Relaxed structures from a DFT study of gaseous GeF(NH2); name: amidofluorogermanium

They can include metastable forms and fragments. An ion may have rearranged or come apart. Learned potentials proposed many of the starting structures.

The neutral form of GeF(NH2) (1 F, 1 Ge, 2 H and 1 N atoms, singlet), relaxed in ωB97X-D3(BJ):
5
pbc="F F F"
Ge 1.117 -0.181 -0.694
F -0.058 -1.022 -1.72
N -0.101 0.304 0.553
H -1.08 0.068 0.479
H 0.122 0.832 1.382

The cation of GeF(NH2) (1 F, 1 Ge, 2 H and 1 N atoms, charge +1, doublet), relaxed in ωB97X-D3(BJ):
5
pbc="F F F"
Ge 0.999 -0.412 -1.168
F 1.916 0.465 -0.016
N -0.687 -0.091 0.141
H -1.658 -0.402 0.031
H -0.57 0.439 1.012

The anion of GeF(NH2) (1 F, 1 Ge, 2 H and 1 N atoms, charge -1, doublet), relaxed in ωB97X-D3(BJ):
5
pbc="F F F"
Ge 1.128 -0.405 -0.686
F -0.291 -0.374 -1.91
N 0.118 0.169 0.861
H -0.653 -0.469 1.04
H -0.302 1.079 0.695
